Relaxed structures from a DFT study of an adlayer of N(CH3)2 on N-terminated ε-TaN(10-11)

They can include metastable forms and reference structures, such as a clean host or a free molecule. Learned potentials proposed many of the starting structures, and made any amorphous part.

A slab (C12H36N54Ta48), relaxed in rev-vdW-DF2 with the first 56 atoms held:
150
Lattice="10.7408 0 0 0 10.4199 0 0 0 27.5" pbc="T T F"
N 3.712 1.023 6
N 9.083 3.628 6
N 3.712 6.233 6
N 9.083 8.838 6
Ta 5.541 0 6.553
Ta 0.17 2.605 6.553
Ta 5.541 5.21 6.553
Ta 0.17 7.815 6.553
Ta 2.224 0 6.961
N 7.594 0.559 6.961
Ta 7.594 2.605 6.961
N 2.224 3.164 6.961
Ta 2.224 5.21 6.961
N 7.594 5.769 6.961
Ta 7.594 7.815 6.961
N 2.224 8.374 6.961
Ta 9.648 0 7.369
Ta 4.277 2.605 7.369
Ta 9.648 5.21 7.369
Ta 4.277 7.815 7.369
N 0.735 1.023 7.922
N 6.106 3.628 7.922
N 0.735 6.233 7.922
N 6.106 8.838 7.922
N 5.292 1.023 8.447
N 10.662 3.628 8.447
N 5.292 6.233 8.447
N 10.662 8.838 8.447
Ta 7.12 0 9
Ta 1.75 2.605 9
Ta 7.12 5.21 9
Ta 1.75 7.815 9
Ta 3.803 0 9.408
N 9.174 0.559 9.408
Ta 9.174 2.605 9.408
N 3.803 3.164 9.408
Ta 3.803 5.21 9.408
N 9.174 5.769 9.408
Ta 9.174 7.815 9.408
N 3.803 8.374 9.408
Ta 0.486 0 9.816
Ta 5.857 2.605 9.816
Ta 0.486 5.21 9.816
Ta 5.857 7.815 9.816
N 2.315 1.023 10.369
N 7.685 3.628 10.369
N 2.315 6.233 10.369
N 7.685 8.838 10.369
N 6.872 1.023 10.894
N 1.501 3.628 10.894
N 6.872 6.233 10.894
N 1.501 8.838 10.894
Ta 8.7 0 11.447
Ta 3.33 2.605 11.447
Ta 8.7 5.21 11.447
Ta 3.33 7.815 11.447
Ta 0.004 2.594 11.842
Ta 5.374 5.202 11.84
N 0.016 5.759 11.838
Ta 0.009 7.81 11.83
N 5.38 8.36 11.834
Ta 5.37 10.415 11.824
N 0.006 0.551 11.856
N 5.379 3.159 11.86
Ta 7.444 2.604 12.294
Ta 2.095 5.208 12.272
Ta 7.458 7.815 12.258
Ta 2.071 10.414 12.28
N 3.895 1.029 12.793
N 9.256 3.617 12.815
N 3.886 6.224 12.801
N 9.27 8.849 12.798
N 3.064 3.603 13.438
N 8.428 6.202 13.358
N 3.058 8.793 13.385
N 8.421 1.004 13.453
Ta 4.947 2.553 13.942
Ta 10.357 5.184 13.873
Ta 4.989 7.775 13.867
Ta 10.337 10.381 13.935
Ta 1.467 2.563 14.164
Ta 6.83 5.219 14.174
N 1.603 5.811 14.245
Ta 1.438 7.79 14.181
Ta 6.805 10.366 14.154
N 1.6 0.555 14.289
N 6.951 3.228 14.271
N 6.976 8.381 14.25
Ta 9.052 7.776 14.738
Ta 9.001 2.696 14.838
Ta 3.61 5.286 14.831
Ta 3.703 10.356 14.762
N 5.389 0.887 15.128
N 0.06 3.584 15.082
N 5.384 6.194 15.124
N 0.002 8.72 15.134
N 9.731 0.941 15.908
N 4.359 3.475 15.919
H 8.173 9.898 15.971
H 2.222 3.238 16.221
H 7.675 5.21 16.278
H 1.039 1.016 16.45
C 8.515 0.369 16.531
H 6.414 3.693 16.457
H 0.875 5.7 16.544
H 7.685 1.09 16.639
H 6.395 7.785 16.594
C 3.201 2.958 16.67
H 9.395 5.278 16.659
N 2.982 5.869 16.731
N 8.509 7.706 16.707
H 1.49 9.239 16.733
N 3.502 9.919 16.742
H 3.244 1.863 16.787
N 8.552 3.333 16.828
C 0.057 1.144 16.915
C 5.465 3.394 16.891
C 8.459 4.758 16.942
H 5.589 2.342 17.202
H 5.455 0.086 17.311
C 1.652 5.79 17.31
C 7.204 7.842 17.329
H 10.525 7.782 17.337
H 0.019 2.145 17.365
H 4.954 6.128 17.442
C 2.332 9.379 17.419
H 8.732 10.383 17.53
H 10.715 0.385 17.707
H 3.16 3.422 17.671
H 5.262 3.995 17.788
C 3.928 6.082 17.817
C 9.519 7.742 17.76
C 4.53 10.132 17.758
H 1.44 6.672 17.941
H 2.57 8.412 17.887
H 7.132 8.807 17.873
H 1.556 4.907 17.983
H 8.167 5.077 17.96
H 7.041 7.05 18.087
C 8.616 2.829 18.2
H 2.013 10.058 18.236
H 8.752 1.754 18.282
H 3.71 7.029 18.349
H 4.741 9.188 18.293
H 9.444 6.859 18.422
H 9.378 8.632 18.409
H 4.179 0.442 18.517
H 3.852 5.289 18.591
H 7.68 3.081 18.741
H 9.446 3.299 18.769

A slab (C12H36N54Ta48), relaxed in rev-vdW-DF2 with the first 56 atoms held:
150
Lattice="10.7408 0 0 0 10.4199 0 0 0 27.5" pbc="T T F"
N 3.712 1.023 6
N 9.083 3.628 6
N 3.712 6.233 6
N 9.083 8.838 6
Ta 5.541 0 6.553
Ta 0.17 2.605 6.553
Ta 5.541 5.21 6.553
Ta 0.17 7.815 6.553
Ta 2.224 0 6.961
N 7.594 0.559 6.961
Ta 7.594 2.605 6.961
N 2.224 3.164 6.961
Ta 2.224 5.21 6.961
N 7.594 5.769 6.961
Ta 7.594 7.815 6.961
N 2.224 8.374 6.961
Ta 9.648 0 7.369
Ta 4.277 2.605 7.369
Ta 9.648 5.21 7.369
Ta 4.277 7.815 7.369
N 0.735 1.023 7.922
N 6.106 3.628 7.922
N 0.735 6.233 7.922
N 6.106 8.838 7.922
N 5.292 1.023 8.447
N 10.662 3.628 8.447
N 5.292 6.233 8.447
N 10.662 8.838 8.447
Ta 7.12 0 9
Ta 1.75 2.605 9
Ta 7.12 5.21 9
Ta 1.75 7.815 9
Ta 3.803 0 9.408
N 9.174 0.559 9.408
Ta 9.174 2.605 9.408
N 3.803 3.164 9.408
Ta 3.803 5.21 9.408
N 9.174 5.769 9.408
Ta 9.174 7.815 9.408
N 3.803 8.374 9.408
Ta 0.486 0 9.816
Ta 5.857 2.605 9.816
Ta 0.486 5.21 9.816
Ta 5.857 7.815 9.816
N 2.315 1.023 10.369
N 7.685 3.628 10.369
N 2.315 6.233 10.369
N 7.685 8.838 10.369
N 6.872 1.023 10.894
N 1.501 3.628 10.894
N 6.872 6.233 10.894
N 1.501 8.838 10.894
Ta 8.7 0 11.447
Ta 3.33 2.605 11.447
Ta 8.7 5.21 11.447
Ta 3.33 7.815 11.447
Ta 0.015 2.584 11.831
Ta 5.372 5.2 11.84
Ta 0.008 7.807 11.841
N 5.383 8.359 11.841
Ta 5.371 10.412 11.829
N 0.004 0.539 11.862
N 5.371 3.155 11.85
N 0.012 5.765 11.853
Ta 2.07 0.002 12.279
Ta 7.426 2.597 12.258
Ta 2.08 5.211 12.293
Ta 7.464 7.812 12.27
N 3.89 1.026 12.802
N 9.269 3.627 12.769
N 3.882 6.217 12.818
N 9.263 8.832 12.81
N 8.42 0.984 13.388
N 8.433 6.217 13.415
N 3.054 8.809 13.354
N 3.069 3.614 13.465
Ta 4.963 2.541 13.927
Ta 10.311 5.165 13.924
Ta 4.974 7.78 13.873
Ta 10.313 10.36 13.95
Ta 6.843 5.172 14.138
Ta 1.474 2.564 14.166
Ta 1.472 7.796 14.182
N 6.957 8.407 14.243
Ta 6.801 10.382 14.162
N 1.597 0.567 14.286
N 6.965 3.171 14.256
N 1.594 5.807 14.286
Ta 9.061 2.629 14.615
Ta 8.96 7.876 14.827
Ta 3.695 10.339 14.774
Ta 3.632 5.306 14.89
N 5.37 0.888 15.146
N 0.033 3.53 15.112
N 5.428 6.167 15.075
N 0.026 8.717 15.122
N 9.79 1.057 15.917
N 4.444 3.491 15.892
N 9.725 6.091 15.908
H 7.818 1.984 16.2
H 2.32 3.337 16.248
H 7.624 5.711 16.218
H 7.902 0.205 16.424
H 1.085 1.182 16.506
H 3.241 1.809 16.485
H 6.423 4.01 16.487
H 0.987 6.589 16.51
C 8.489 1.126 16.567
C 3.289 2.902 16.592
H 6.274 8.507 16.559
C 8.619 5.494 16.659
N 8.377 8.441 16.748
H 1.407 9.262 16.688
H 8.743 4.394 16.77
H 4.498 7.697 16.828
N 3.387 10.009 16.774
C 0.086 1.299 16.938
C 5.513 3.57 16.901
N 3.337 5.924 16.936
C 0.103 6.041 16.852
H 0.385 4.984 16.961
H 5.764 2.556 17.262
C 7.055 8.558 17.323
H 5.21 0.43 17.432
H 0 2.313 17.368
C 2.228 9.385 17.401
C 4.348 6.827 17.48
H 10.354 8.591 17.483
H 8.571 1.339 17.646
H 5.332 6.337 17.608
H 10.729 0.554 17.739
H 3.324 3.13 17.666
H 8.553 5.928 17.674
H 5.194 4.184 17.757
H 10.557 6.424 17.842
H 2.481 8.393 17.813
C 9.321 8.614 17.838
C 4.306 10.39 17.842
H 1.905 4.622 17.86
H 6.944 9.509 17.885
C 2.647 5.385 18.1
H 6.872 7.753 18.065
H 1.871 10.002 18.249
H 9.142 9.585 18.349
H 4.588 9.51 18.449
H 3.816 0.689 18.532
H 4.04 7.198 18.476
H 9.185 7.846 18.63
H 2.126 6.189 18.661
H 3.359 4.929 18.826

A slab (C14H42N55Ta48), relaxed in rev-vdW-DF2 with the first 56 atoms held:
159
Lattice="10.7408 0 0 0 10.4199 0 0 0 27.5" pbc="T T F"
N 3.712 1.023 6
N 9.083 3.628 6
N 3.712 6.233 6
N 9.083 8.838 6
Ta 5.541 0 6.553
Ta 0.17 2.605 6.553
Ta 5.541 5.21 6.553
Ta 0.17 7.815 6.553
Ta 2.224 0 6.961
N 7.594 0.559 6.961
Ta 7.594 2.605 6.961
N 2.224 3.164 6.961
Ta 2.224 5.21 6.961
N 7.594 5.769 6.961
Ta 7.594 7.815 6.961
N 2.224 8.374 6.961
Ta 9.648 0 7.369
Ta 4.277 2.605 7.369
Ta 9.648 5.21 7.369
Ta 4.277 7.815 7.369
N 0.735 1.023 7.922
N 6.106 3.628 7.922
N 0.735 6.233 7.922
N 6.106 8.838 7.922
N 5.292 1.023 8.447
N 10.662 3.628 8.447
N 5.292 6.233 8.447
N 10.662 8.838 8.447
Ta 7.12 0 9
Ta 1.75 2.605 9
Ta 7.12 5.21 9
Ta 1.75 7.815 9
Ta 3.803 0 9.408
N 9.174 0.559 9.408
Ta 9.174 2.605 9.408
N 3.803 3.164 9.408
Ta 3.803 5.21 9.408
N 9.174 5.769 9.408
Ta 9.174 7.815 9.408
N 3.803 8.374 9.408
Ta 0.486 0 9.816
Ta 5.857 2.605 9.816
Ta 0.486 5.21 9.816
Ta 5.857 7.815 9.816
N 2.315 1.023 10.369
N 7.685 3.628 10.369
N 2.315 6.233 10.369
N 7.685 8.838 10.369
N 6.872 1.023 10.894
N 1.501 3.628 10.894
N 6.872 6.233 10.894
N 1.501 8.838 10.894
Ta 8.7 0 11.447
Ta 3.33 2.605 11.447
Ta 8.7 5.21 11.447
Ta 3.33 7.815 11.447
N 0.008 0.546 11.835
Ta -0.001 2.591 11.834
Ta 5.373 5.199 11.843
Ta 0.011 7.798 11.833
N 5.383 8.363 11.835
Ta 5.364 10.418 11.817
N 5.381 3.155 11.858
N 0.01 5.755 11.854
Ta 2.08 0 12.265
Ta 7.446 2.6 12.3
Ta 2.082 5.21 12.283
Ta 7.462 7.815 12.269
N 3.896 1.031 12.797
N 9.258 3.612 12.829
N 3.884 6.224 12.815
N 9.262 8.825 12.8
N 3.067 8.815 13.349
N 8.435 0.996 13.418
N 3.062 3.614 13.436
N 8.435 6.208 13.404
Ta 4.952 2.555 13.932
Ta 10.317 5.149 13.911
Ta 4.983 7.794 13.866
Ta 10.341 10.347 13.883
Ta 1.471 2.543 14.13
Ta 6.79 10.394 14.141
Ta 6.835 5.183 14.161
Ta 1.483 7.799 14.164
N 1.609 0.55 14.278
N 6.961 3.193 14.315
N 1.599 5.809 14.274
N 6.969 8.418 14.257
Ta 9.038 2.626 14.849
Ta 8.991 7.85 14.797
Ta 3.704 10.341 14.781
Ta 3.618 5.32 14.876
N 5.365 0.911 15.139
N 0.078 3.508 15.09
N 5.405 6.187 15.071
N 0.042 8.716 15.089
N 9.739 0.831 15.776
N 9.748 6.133 15.83
N 4.31 3.503 15.864
H 7.656 1.486 15.98
H 7.602 6.279 16.037
H 7.991 10.093 15.961
H 2.173 3.42 16.198
C 8.385 0.658 16.267
H 3.045 1.854 16.43
C 3.122 2.949 16.543
H 6.293 3.904 16.506
H 8.348 4.686 16.549
C 8.491 5.777 16.509
H 0.744 5.284 16.604
H 0.796 7.038 16.55
H 6.395 8.46 16.58
H 0.77 1.561 16.685
C 0.144 6.176 16.748
C 0.006 0.79 16.838
N 8.501 8.425 16.779
H 1.753 8.841 16.797
N 3.519 10.009 16.8
H 0.483 10.236 16.809
C 5.326 3.593 16.909
N 3.386 5.967 16.932
H 4.602 7.711 16.881
N 8.964 3.033 17.113
H 0.245 3.614 17.255
C 7.173 8.495 17.348
H 5.299 0.566 17.381
H 8.327 0.664 17.359
H 5.441 2.599 17.353
H 8.465 6.177 17.534
H 5.435 6.275 17.496
C 4.462 6.798 17.474
C 2.465 9.289 17.499
H 3.151 3.165 17.62
H 10.462 8.55 17.567
H 5.027 4.295 17.699
C 4.423 0.092 17.831
H 10.294 0.951 17.822
H 7.092 2.245 17.763
H 10.562 6.23 17.793
C 10.107 3.483 17.887
H 1.875 4.757 17.875
C 9.421 8.551 17.892
H 7.041 9.425 17.941
C 7.947 2.815 18.124
C 2.642 5.498 18.097
H 6.991 7.663 18.062
H 2.884 8.485 18.123
H 1.92 9.966 18.186
H 9.896 4.435 18.417
H 3.906 0.824 18.486
H 4.238 7.097 18.515
H 9.229 9.487 18.459
H 4.755 9.683 18.485
H 7.56 3.769 18.552
H 2.141 6.341 18.62
H 9.28 7.736 18.638
H 10.36 2.762 18.695
H 3.319 5.038 18.852
H 8.361 2.25 18.991

A slab (C14H42N55Ta48), relaxed in rev-vdW-DF2 with the first 56 atoms held:
159
Lattice="10.7408 0 0 0 10.4199 0 0 0 27.5" pbc="T T F"
N 3.712 1.023 6
N 9.083 3.628 6
N 3.712 6.233 6
N 9.083 8.838 6
Ta 5.541 0 6.553
Ta 0.17 2.605 6.553
Ta 5.541 5.21 6.553
Ta 0.17 7.815 6.553
Ta 2.224 0 6.961
N 7.594 0.559 6.961
Ta 7.594 2.605 6.961
N 2.224 3.164 6.961
Ta 2.224 5.21 6.961
N 7.594 5.769 6.961
Ta 7.594 7.815 6.961
N 2.224 8.374 6.961
Ta 9.648 0 7.369
Ta 4.277 2.605 7.369
Ta 9.648 5.21 7.369
Ta 4.277 7.815 7.369
N 0.735 1.023 7.922
N 6.106 3.628 7.922
N 0.735 6.233 7.922
N 6.106 8.838 7.922
N 5.292 1.023 8.447
N 10.662 3.628 8.447
N 5.292 6.233 8.447
N 10.662 8.838 8.447
Ta 7.12 0 9
Ta 1.75 2.605 9
Ta 7.12 5.21 9
Ta 1.75 7.815 9
Ta 3.803 0 9.408
N 9.174 0.559 9.408
Ta 9.174 2.605 9.408
N 3.803 3.164 9.408
Ta 3.803 5.21 9.408
N 9.174 5.769 9.408
Ta 9.174 7.815 9.408
N 3.803 8.374 9.408
Ta 0.486 0 9.816
Ta 5.857 2.605 9.816
Ta 0.486 5.21 9.816
Ta 5.857 7.815 9.816
N 2.315 1.023 10.369
N 7.685 3.628 10.369
N 2.315 6.233 10.369
N 7.685 8.838 10.369
N 6.872 1.023 10.894
N 1.501 3.628 10.894
N 6.872 6.233 10.894
N 1.501 8.838 10.894
Ta 8.7 0 11.447
Ta 3.33 2.605 11.447
Ta 8.7 5.21 11.447
Ta 3.33 7.815 11.447
N 0.008 0.546 11.834
Ta -0.001 2.591 11.834
Ta 5.373 5.199 11.843
Ta 0.011 7.798 11.833
N 5.383 8.363 11.835
Ta 5.364 10.418 11.817
N 5.38 3.155 11.858
N 0.01 5.755 11.855
Ta 2.08 0 12.265
Ta 7.445 2.6 12.3
Ta 2.081 5.21 12.283
Ta 7.462 7.815 12.269
N 3.895 1.031 12.797
N 9.258 3.613 12.828
N 3.884 6.224 12.815
N 9.262 8.825 12.8
N 3.067 8.815 13.349
N 8.434 0.996 13.417
N 3.061 3.614 13.436
N 8.435 6.209 13.404
Ta 4.951 2.556 13.933
Ta 10.316 5.149 13.912
Ta 4.982 7.795 13.866
Ta 10.342 10.348 13.881
Ta 1.47 2.544 14.131
Ta 6.789 10.395 14.142
Ta 6.835 5.184 14.161
Ta 1.482 7.8 14.164
N 1.609 0.55 14.277
N 6.959 3.193 14.315
N 1.598 5.81 14.274
N 6.969 8.419 14.257
Ta 9.036 2.627 14.848
Ta 8.991 7.85 14.796
Ta 3.702 10.343 14.783
Ta 3.616 5.322 14.874
N 5.364 0.912 15.139
N 0.076 3.509 15.091
N 5.405 6.188 15.071
N 0.041 8.717 15.089
N 9.743 0.834 15.773
N 9.744 6.133 15.831
N 4.307 3.507 15.864
H 7.658 1.479 15.975
H 7.598 6.284 16.036
H 8.001 10.088 15.954
H 2.171 3.436 16.197
C 8.391 0.654 16.262
H 3.033 1.865 16.428
C 3.116 2.958 16.541
H 6.292 3.895 16.506
H 8.339 4.688 16.548
C 8.486 5.779 16.508
H 0.742 5.287 16.605
H 0.789 7.041 16.555
H 6.395 8.46 16.582
H 0.76 1.587 16.689
C 0.011 0.8 16.834
C 0.139 6.178 16.75
N 8.501 8.427 16.778
H 1.758 8.838 16.807
N 3.517 10.018 16.803
H 0.506 10.256 16.796
C 5.32 3.605 16.912
N 3.383 5.974 16.929
H 4.591 7.723 16.871
N 8.951 3.032 17.107
H 0.226 3.629 17.262
C 7.174 8.498 17.349
H 5.294 0.582 17.379
H 8.332 0.658 17.354
H 5.421 2.621 17.38
H 8.46 6.179 17.533
H 5.432 6.294 17.486
C 4.457 6.811 17.466
C 2.466 9.297 17.507
H 3.146 3.174 17.618
H 10.464 8.566 17.56
H 7.079 2.23 17.739
H 5.026 4.328 17.685
C 4.42 0.106 17.832
H 10.297 0.945 17.82
H 10.556 6.228 17.795
C 10.087 3.488 17.889
H 1.873 4.766 17.877
C 9.424 8.559 17.889
H 7.042 9.43 17.938
C 7.929 2.8 18.111
C 2.641 5.508 18.096
H 6.993 7.668 18.066
H 2.889 8.501 18.138
H 1.915 9.975 18.188
H 9.866 4.437 18.421
H 3.902 0.837 18.487
H 7.535 3.749 18.546
H 4.234 7.11 18.507
H 9.227 9.492 18.458
H 4.757 9.7 18.486
H 2.141 6.352 18.618
H 9.29 7.742 18.634
H 10.34 2.766 18.695
H 3.319 5.05 18.85
H 8.342 2.23 18.975

A slab (C16H48N56Ta48), relaxed in rev-vdW-DF2 with the first 56 atoms held:
168
Lattice="10.7408 0 0 0 10.4199 0 0 0 27.5" pbc="T T F"
N 3.712 1.023 6
N 9.083 3.628 6
N 3.712 6.233 6
N 9.083 8.838 6
Ta 5.541 0 6.553
Ta 0.17 2.605 6.553
Ta 5.541 5.21 6.553
Ta 0.17 7.815 6.553
Ta 2.224 0 6.961
N 7.594 0.559 6.961
Ta 7.594 2.605 6.961
N 2.224 3.164 6.961
Ta 2.224 5.21 6.961
N 7.594 5.769 6.961
Ta 7.594 7.815 6.961
N 2.224 8.374 6.961
Ta 9.648 0 7.369
Ta 4.277 2.605 7.369
Ta 9.648 5.21 7.369
Ta 4.277 7.815 7.369
N 0.735 1.023 7.922
N 6.106 3.628 7.922
N 0.735 6.233 7.922
N 6.106 8.838 7.922
N 5.292 1.023 8.447
N 10.662 3.628 8.447
N 5.292 6.233 8.447
N 10.662 8.838 8.447
Ta 7.12 0 9
Ta 1.75 2.605 9
Ta 7.12 5.21 9
Ta 1.75 7.815 9
Ta 3.803 0 9.408
N 9.174 0.559 9.408
Ta 9.174 2.605 9.408
N 3.803 3.164 9.408
Ta 3.803 5.21 9.408
N 9.174 5.769 9.408
Ta 9.174 7.815 9.408
N 3.803 8.374 9.408
Ta 0.486 0 9.816
Ta 5.857 2.605 9.816
Ta 0.486 5.21 9.816
Ta 5.857 7.815 9.816
N 2.315 1.023 10.369
N 7.685 3.628 10.369
N 2.315 6.233 10.369
N 7.685 8.838 10.369
N 6.872 1.023 10.894
N 1.501 3.628 10.894
N 6.872 6.233 10.894
N 1.501 8.838 10.894
Ta 8.7 0 11.447
Ta 3.33 2.605 11.447
Ta 8.7 5.21 11.447
Ta 3.33 7.815 11.447
Ta 0.009 2.597 11.84
N 5.384 3.151 11.828
Ta 5.353 5.205 11.81
N 0.015 5.756 11.841
Ta 10.736 7.804 11.826
N 5.38 8.354 11.844
Ta 5.375 10.4 11.827
N 0.017 0.559 11.855
Ta 2.081 0.01 12.291
Ta 7.462 2.609 12.269
Ta 2.082 5.197 12.288
Ta 7.452 7.809 12.285
N 3.897 1.002 12.808
N 9.269 3.617 12.802
N 3.874 6.226 12.818
N 9.261 8.827 12.825
N 8.443 1.005 13.389
N 3.103 3.605 13.41
N 8.434 6.213 13.399
N 3.069 8.831 13.399
Ta 5.001 2.531 13.83
Ta 10.32 5.138 13.897
Ta 4.939 7.736 13.895
Ta 10.326 10.373 13.909
Ta 6.799 5.194 14.101
Ta 1.462 7.783 14.125
Ta 6.871 10.358 14.127
N 1.618 0.623 14.301
Ta 1.533 2.621 14.3
N 6.967 3.215 14.274
N 1.566 5.798 14.282
N 6.961 8.38 14.298
Ta 3.659 0.041 14.837
Ta 8.999 2.646 14.801
Ta 9.022 7.841 14.845
Ta 3.563 5.232 14.909
N 5.461 0.901 15.051
N 0.009 3.55 15.136
N 5.392 6.102 15.072
N 0.052 8.732 15.094
N 9.719 0.91 15.815
H 4.497 2.323 15.819
N 9.667 6.03 15.777
N 4.32 8.664 15.77
H 2.244 9.282 15.944
H 7.586 1.069 16.029
H 4.845 4.15 15.963
H 7.91 4.893 16.019
H 7.608 6.703 16.006
H 2.582 7.486 16.035
N 2.718 3.526 16.066
C 4.133 3.292 16.221
C 8.329 5.876 16.301
C 2.983 8.486 16.287
C 8.464 0.547 16.487
H 0.741 1.826 16.512
H 8.313 9.875 16.504
H 0.709 0.069 16.602
H 6.426 2.977 16.61
H 0.658 5.251 16.619
C 0.107 0.964 16.731
H 0.526 7.013 16.68
H 5.766 7.563 16.727
H 6.12 9.31 16.668
N 8.496 3.188 16.791
C 10.713 6.079 16.786
C 5.334 8.56 16.807
N 3.61 0.561 17.107
H 5.66 1.092 17.139
N 3.669 5.938 17.15
N 8.96 8.255 17.132
H 5.738 5.491 17.221
H 4.425 3.199 17.273
H 0.242 8.857 17.27
C 7.182 3.149 17.376
C 2.163 3.478 17.429
H 8.299 5.908 17.395
H 2.932 8.573 17.37
H 8.454 0.911 17.526
H 1.235 4.032 17.511
H 10.431 3.427 17.554
H 1.994 2.438 17.719
C 4.831 0.911 17.821
H 10.531 1.044 17.777
H 10.308 6.035 17.805
H 7.069 7.529 17.835
H 4.907 8.688 17.81
C 9.404 3.37 17.899
H 6.955 4.084 17.924
C 4.885 5.647 17.886
H 1.764 6.633 17.855
C 10.107 8.706 17.901
H 1.746 10.241 17.91
H 7.095 2.343 18.135
H 2.866 3.906 18.148
C 2.718 0.207 18.208
C 2.748 6.338 18.206
C 7.944 8.086 18.16
H 9.89 9.651 18.445
H 5.142 0.123 18.54
H 4.688 1.814 18.461
H 9.161 4.293 18.47
H 4.788 4.748 18.546
H 9.319 2.547 18.644
H 5.145 6.472 18.583
H 7.589 9.063 18.567
H 10.37 7.978 18.7
H 3.161 7.206 18.77
H 2.539 1.068 18.888
H 3.177 9.853 18.87
H 2.597 5.56 18.986
H 8.357 7.537 19.037
